Relaxed structures: P63/mmc Zr3Al3C5(0001) on Pnma GeSe(100)

7 cells of Zr3Al3C5(0001) on 4 of GeSe(100), with [1-540] along [021]; the film is strained by +3.3% and −1.2% in the plane and −0.5% along its normal. The learned potential PET-MAD placed the film on the substrate, for up to three pairs of terminations. DFT then relaxed up to 6 Å on each side of the interface, with the rest of the substrate held and the rest of the film rigid, and the same atoms of each slab alone.

The interface (21 Al, 35 C, 40 Ge, 40 Se and 21 Zr atoms), relaxed in r2SCAN+rVV10:
157
Lattice="7.5709 4.5711 0 -7.5709 4.5711 0 0 0 53.76" pbc="T T F"
Ge -0.952 2.819 7.384
Ge 2.833 2.819 7.384
Ge -0.952 7.391 7.384
Ge 2.833 7.391 7.384
Se -6.628 4.536 7.596
Se -2.842 4.536 7.596
Se 0.943 4.536 7.596
Se 4.729 4.536 7.596
Se -0.948 2.262 9.857
Se 2.837 2.262 9.857
Se -0.948 6.833 9.857
Se 2.837 6.833 9.857
Ge -6.627 5.123 10.073
Ge -2.841 5.123 10.073
Ge 0.944 5.123 10.073
Ge 4.729 5.123 10.073
Ge -4.732 4.04 12.9
Ge -0.946 4.04 12.9
Ge 2.839 4.04 12.9
Ge 6.625 4.04 12.9
Se -2.839 2.337 13.168
Se 0.946 2.337 13.168
Se -2.839 6.908 13.168
Se 0.946 6.908 13.168
Se -4.732 4.623 15.396
Se -0.946 4.623 15.396
Se 2.839 4.623 15.396
Se 6.625 4.623 15.396
Ge -2.839 1.754 15.664
Ge 0.946 1.754 15.664
Ge -2.839 6.325 15.664
Ge 0.946 6.325 15.664
Ge -0.946 2.817 18.352
Ge 2.839 2.817 18.352
Ge -0.946 7.388 18.352
Ge 2.839 7.388 18.352
Se -6.625 4.519 18.62
Se -2.839 4.519 18.62
Se 0.946 4.519 18.62
Se 4.732 4.519 18.62
Se -0.946 2.234 20.849
Se 2.839 2.234 20.849
Se -0.946 6.805 20.849
Se 2.839 6.805 20.849
Ge -6.625 5.103 21.116
Ge -2.839 5.103 21.116
Ge 0.946 5.103 21.116
Ge 4.732 5.103 21.116
Ge -4.732 4.04 23.805
Ge -0.946 4.04 23.805
Ge 2.839 4.04 23.805
Ge 6.625 4.04 23.805
Se -2.839 2.337 24.072
Se 0.946 2.337 24.072
Se -2.839 6.908 24.072
Se 0.946 6.908 24.072
Se -4.732 4.623 26.301
Se -0.946 4.623 26.301
Se 2.839 4.623 26.301
Se 6.625 4.623 26.301
Ge -2.839 1.754 26.569
Ge 0.946 1.754 26.569
Ge -2.839 6.325 26.569
Ge 0.946 6.325 26.569
Ge -4.842 3.095 28.638
Ge -0.891 7.669 28.745
Ge -1.027 2.773 29.145
Ge 2.851 2.783 29.18
Se -6.628 4.675 29.286
Se -2.795 4.513 29.539
Se 4.689 4.584 29.484
Se 0.906 4.431 29.622
Se 2.877 2.184 31.712
Ge 4.687 4.732 32.025
Ge -2.718 5.261 31.986
Se 2.855 6.564 32.029
Se -0.771 6.958 31.972
Se -1.003 1.867 32.108
Ge 0.874 5.048 32.063
Ge -6.473 4.935 32.185
Al 2.769 6.825 34.538
Al -0.511 7.453 34.534
Al -1.52 1.624 34.568
Al 3.863 3.576 34.563
Al 0.608 4.22 34.569
Al -2.667 4.848 34.57
Al -5.896 5.518 34.565
C 2.056 2.931 35.233
C 4.225 5.527 35.228
C 0.955 6.18 35.229
C -2.31 6.818 35.226
C -0.143 0.269 35.299
C -1.195 3.578 35.252
C -4.45 4.193 35.262
Zr 0.247 2.28 36.809
Zr -3.003 2.946 36.807
Zr 5.659 4.251 36.824
Zr 2.408 4.906 36.812
Zr -0.84 5.552 36.808
Zr -4.09 6.206 36.808
Zr 1.317 8.171 36.794
C -1.565 1.626 38.067
C 3.841 3.588 38.062
C 0.603 4.242 38.056
C -2.646 4.883 38.059
C -5.89 5.541 38.059
C 2.763 6.845 38.065
C -0.488 7.496 38.062
Zr -0.118 0.32 39.445
Zr 2.04 2.933 39.444
Zr -1.202 3.586 39.44
Zr -4.445 4.239 39.44
Zr 4.207 5.549 39.442
Zr 0.963 6.203 39.437
Zr -2.285 6.849 39.441
C 0.236 2.292 40.828
C -3.008 2.945 40.828
C 5.644 4.252 40.828
C 2.399 4.904 40.828
C -0.845 5.558 40.828
C -4.09 6.21 40.828
C 1.318 8.17 40.828
Zr -1.574 1.627 42.071
Zr 3.834 3.587 42.071
Zr 0.589 4.239 42.071
Zr -2.655 4.893 42.071
Zr -5.9 5.545 42.071
Zr 2.753 6.851 42.071
Zr -0.492 7.505 42.071
C -0.122 0.341 43.497
C 2.042 2.953 43.497
C -1.203 3.606 43.497
C -4.448 4.259 43.497
C 4.205 5.565 43.497
C 0.96 6.218 43.497
C -2.285 6.871 43.497
Al 0.237 2.301 44.366
Al -3.008 2.954 44.366
Al 5.644 4.26 44.366
Al 2.4 4.913 44.366
Al -0.845 5.566 44.366
Al -4.09 6.219 44.366
Al 1.318 8.178 44.366
C 0.228 2.291 46.333
C -3.016 2.944 46.333
C 5.636 4.25 46.333
C 2.391 4.903 46.333
C -0.853 5.556 46.333
C -4.098 6.209 46.333
C 1.31 8.168 46.333
Al -0.113 0.362 46.519
Al 2.05 2.974 46.519
Al -1.194 3.627 46.519
Al -4.439 4.28 46.519
Al 4.213 5.586 46.519
Al 0.969 6.239 46.519
Al -2.276 6.892 46.519

The strained slab of P63/mmc Zr3Al3C5(0001) alone (21 Al, 35 C and 21 Zr atoms), relaxed in r2SCAN+rVV10:
77
Lattice="7.5709 4.5711 0 -7.5709 4.5711 0 0 0 25.6" pbc="T T F"
Al -1.553 1.573 6.849
Al 3.855 3.532 6.849
Al 0.61 4.186 6.849
Al -2.635 4.838 6.849
Al -5.879 5.492 6.849
Al 2.773 6.797 6.849
Al -0.472 7.451 6.849
C -0.12 0.254 7.326
C 2.042 2.866 7.326
C -1.202 3.518 7.326
C -4.447 4.171 7.326
C 4.205 5.478 7.326
C 0.96 6.131 7.326
C -2.284 6.783 7.326
Zr 0.268 2.257 9.072
Zr -2.977 2.91 9.071
Zr 5.675 4.217 9.071
Zr 2.431 4.87 9.072
Zr -0.814 5.522 9.072
Zr -4.059 6.176 9.071
Zr 1.349 8.135 9.072
C -1.545 1.589 10.268
C 3.862 3.548 10.267
C 0.618 4.201 10.267
C -2.627 4.854 10.267
C -5.872 5.507 10.268
C 2.781 6.813 10.268
C -0.464 7.466 10.267
Zr -0.103 0.282 11.662
Zr 2.06 2.894 11.662
Zr -1.185 3.547 11.662
Zr -4.429 4.2 11.662
Zr 4.223 5.506 11.662
Zr 0.978 6.16 11.662
Zr -2.266 6.813 11.662
C 0.251 2.256 13.045
C -2.993 2.909 13.045
C 5.659 4.215 13.045
C 2.415 4.868 13.045
C -0.83 5.521 13.045
C -4.075 6.174 13.045
C 1.333 8.133 13.045
Zr -1.558 1.591 14.288
Zr 3.849 3.55 14.288
Zr 0.605 4.203 14.288
Zr -2.64 4.856 14.288
Zr -5.885 5.509 14.288
Zr 2.768 6.815 14.288
Zr -0.477 7.468 14.288
C -0.106 0.304 15.714
C 2.057 2.917 15.714
C -1.188 3.57 15.714
C -4.433 4.223 15.714
C 4.22 5.529 15.714
C 0.975 6.182 15.714
C -2.269 6.835 15.714
Al 0.252 2.265 16.583
Al -2.993 2.918 16.583
Al 5.66 4.224 16.583
Al 2.415 4.877 16.583
Al -0.83 5.53 16.583
Al -4.074 6.183 16.583
Al 1.333 8.142 16.583
C 0.244 2.255 18.55
C -3.001 2.908 18.55
C 5.651 4.214 18.55
C 2.407 4.867 18.55
C -0.838 5.52 18.55
C -4.083 6.173 18.55
C 1.325 8.132 18.55
Al -0.098 0.326 18.736
Al 2.066 2.938 18.736
Al -1.179 3.591 18.736
Al -4.424 4.244 18.736
Al 4.229 5.55 18.736
Al 0.984 6.203 18.736
Al -2.261 6.856 18.736

The interface (21 Al, 35 C, 40 Ge, 40 Se and 21 Zr atoms), relaxed in r2SCAN+rVV10:
157
Lattice="7.5709 4.5711 0 -7.5709 4.5711 0 0 0 53.76" pbc="T T F"
Ge -0.952 2.819 7.184
Ge 2.833 2.819 7.184
Ge -0.952 7.391 7.184
Ge 2.833 7.391 7.184
Se -6.628 4.536 7.396
Se -2.842 4.536 7.396
Se 0.943 4.536 7.396
Se 4.729 4.536 7.396
Se -0.948 2.262 9.657
Se 2.837 2.262 9.657
Se -0.948 6.833 9.657
Se 2.837 6.833 9.657
Ge -6.627 5.123 9.873
Ge -2.841 5.123 9.873
Ge 0.944 5.123 9.873
Ge 4.729 5.123 9.873
Ge -4.732 4.04 12.701
Ge -0.946 4.04 12.701
Ge 2.839 4.04 12.701
Ge 6.625 4.04 12.701
Se -2.839 2.337 12.968
Se 0.946 2.337 12.968
Se -2.839 6.908 12.968
Se 0.946 6.908 12.968
Se -4.732 4.623 15.197
Se -0.946 4.623 15.197
Se 2.839 4.623 15.197
Se 6.625 4.623 15.197
Ge -2.839 1.754 15.465
Ge 0.946 1.754 15.465
Ge -2.839 6.325 15.465
Ge 0.946 6.325 15.465
Ge -0.946 2.817 18.153
Ge 2.839 2.817 18.153
Ge -0.946 7.388 18.153
Ge 2.839 7.388 18.153
Se -6.625 4.519 18.421
Se -2.839 4.519 18.421
Se 0.946 4.519 18.421
Se 4.732 4.519 18.421
Se -0.946 2.234 20.649
Se 2.839 2.234 20.649
Se -0.946 6.805 20.649
Se 2.839 6.805 20.649
Ge -6.625 5.103 20.917
Ge -2.839 5.103 20.917
Ge 0.946 5.103 20.917
Ge 4.732 5.103 20.917
Ge -4.732 4.04 23.605
Ge -0.946 4.04 23.605
Ge 2.839 4.04 23.605
Ge 6.625 4.04 23.605
Se -2.839 2.337 23.873
Se 0.946 2.337 23.873
Se -2.839 6.908 23.873
Se 0.946 6.908 23.873
Se -4.732 4.623 26.101
Se -0.946 4.623 26.101
Se 2.839 4.623 26.101
Se 6.625 4.623 26.101
Ge -2.839 1.754 26.369
Ge 0.946 1.754 26.369
Ge -2.839 6.325 26.369
Ge 0.946 6.325 26.369
Ge -0.851 2.99 29.035
Ge 2.816 3.036 29.008
Ge -0.905 7.462 29.189
Se 0.968 4.678 29.32
Se 4.788 4.652 29.3
Ge 2.85 7.373 29.27
Se -6.567 4.558 29.446
Se -2.836 4.577 29.415
Se -0.897 2.388 31.55
Se 2.909 2.458 31.583
Ge 4.773 5.166 31.806
Se 2.868 6.842 31.813
Se -0.999 6.927 31.773
Ge 0.998 0.811 31.853
Ge -2.897 5.244 31.881
Ge 0.808 5.257 32.516
Al -0.988 7.098 34.509
Al 3.364 3.105 34.569
Al -3.112 4.433 34.574
Al -6.357 5.063 34.579
Al 2.398 6.452 34.631
Al 0.106 3.687 34.702
C 0.499 5.71 34.667
Al 5.551 5.728 34.673
C 3.718 5.03 34.84
C -2.769 6.362 34.835
C 1.555 2.416 34.853
C -1.722 3.085 34.877
C -4.926 3.777 34.889
C 6.966 4.402 34.862
Al 0.499 5.738 36.748
Al 1.582 2.433 36.807
Al -1.7 3.112 36.824
Al -4.911 3.786 36.823
Al 6.989 4.402 36.807
Al 3.735 5.046 36.806
Al -2.751 6.373 36.79
C 0.131 3.776 37.622
C 2.282 6.36 37.644
C 3.373 3.096 37.683
C -3.118 4.413 37.705
C -6.366 5.058 37.704
C 5.53 5.705 37.684
C -0.943 7.006 37.652
Zr -0.234 1.758 39.096
Zr -3.477 2.417 39.1
Zr 5.177 3.724 39.093
Zr 1.931 4.376 39.089
Zr -1.311 5.034 39.089
Zr -4.554 5.685 39.103
Zr 0.851 7.645 39.095
C 1.575 2.433 40.393
C -1.67 3.086 40.393
C -4.915 3.739 40.393
C 6.983 4.392 40.393
C 3.738 5.045 40.393
C 0.493 5.698 40.393
C -2.751 6.351 40.393
Zr 3.381 3.088 41.771
Zr 0.136 3.741 41.771
Zr -3.108 4.394 41.771
Zr -6.353 5.047 41.771
Zr 5.544 5.7 41.771
Zr 2.299 6.353 41.771
Zr -0.945 7.006 41.771
C -0.222 1.783 43.166
C -3.467 2.436 43.166
C 5.186 3.742 43.166
C 1.941 4.395 43.166
C -1.304 5.048 43.166
C -4.548 5.701 43.166
C 0.86 7.66 43.166
Zr 1.589 2.452 44.36
Zr -1.656 3.105 44.36
Zr -4.9 3.758 44.36
Zr 6.997 4.411 44.36
Zr 3.752 5.064 44.36
Zr 0.507 5.717 44.36
Zr -2.737 6.37 44.36
C 3.372 3.06 46.147
C 0.127 3.713 46.147
C -3.117 4.366 46.147
C -6.362 5.019 46.147
C 5.535 5.672 46.147
C 2.29 6.325 46.147
C -0.954 6.978 46.147
Al -0.221 1.772 46.564
Al -3.466 2.425 46.564
Al 5.187 3.731 46.564
Al 1.942 4.385 46.564
Al -1.303 5.037 46.564
Al -4.547 5.691 46.564
Al 0.86 7.649 46.564

The strained slab of P63/mmc Zr3Al3C5(0001) alone (21 Al, 35 C and 21 Zr atoms), relaxed in r2SCAN+rVV10:
77
Lattice="7.5709 4.5711 0 -7.5709 4.5711 0 0 0 25.6" pbc="T T F"
Al 3.388 3.129 6.846
Al 0.143 3.782 6.846
Al -3.102 4.435 6.846
Al -6.346 5.088 6.846
Al 5.551 5.741 6.846
Al 2.307 6.394 6.846
Al -0.938 7.047 6.846
C 1.562 2.439 7.028
C -1.683 3.092 7.028
C -4.928 3.745 7.028
C 6.97 4.398 7.028
C 3.725 5.051 7.028
C 0.481 5.704 7.028
C -2.764 6.357 7.028
Al 1.573 2.457 8.997
Al -1.672 3.11 8.997
Al -4.917 3.763 8.997
Al 6.98 4.416 8.997
Al 3.736 5.069 8.997
Al 0.491 5.722 8.997
Al -2.753 6.375 8.997
C 3.37 3.104 9.87
C 0.126 3.757 9.87
C -3.119 4.41 9.87
C -6.364 5.063 9.87
C 5.534 5.716 9.87
C 2.289 6.369 9.87
C -0.956 7.022 9.87
Zr -0.23 1.77 11.292
Zr -3.475 2.424 11.292
Zr 5.177 3.729 11.292
Zr 1.933 4.383 11.292
Zr -1.312 5.035 11.292
Zr -4.557 5.689 11.292
Zr 0.851 7.648 11.292
C 1.574 2.439 12.591
C -1.671 3.092 12.591
C -4.915 3.745 12.591
C 6.982 4.398 12.591
C 3.737 5.051 12.591
C 0.493 5.704 12.591
C -2.752 6.357 12.591
Zr 3.38 3.094 13.97
Zr 0.135 3.747 13.97
Zr -3.109 4.4 13.97
Zr -6.354 5.053 13.97
Zr 5.543 5.706 13.97
Zr 2.299 6.359 13.97
Zr -0.946 7.012 13.97
C -0.223 1.789 15.364
C -3.467 2.442 15.364
C 5.185 3.748 15.364
C 1.94 4.401 15.364
C -1.304 5.054 15.364
C -4.549 5.707 15.364
C 0.859 7.666 15.364
Zr 1.588 2.458 16.558
Zr -1.656 3.111 16.558
Zr -4.901 3.764 16.558
Zr 6.996 4.417 16.558
Zr 3.751 5.07 16.558
Zr 0.507 5.723 16.558
Zr -2.738 6.376 16.558
C 3.371 3.066 18.346
C 0.127 3.719 18.346
C -3.118 4.372 18.346
C -6.363 5.025 18.346
C 5.534 5.678 18.346
C 2.29 6.331 18.346
C -0.955 6.984 18.346
Al -0.222 1.779 18.762
Al -3.466 2.432 18.762
Al 5.186 3.738 18.762
Al 1.941 4.391 18.762
Al -1.303 5.044 18.762
Al -4.548 5.697 18.762
Al 0.86 7.656 18.762
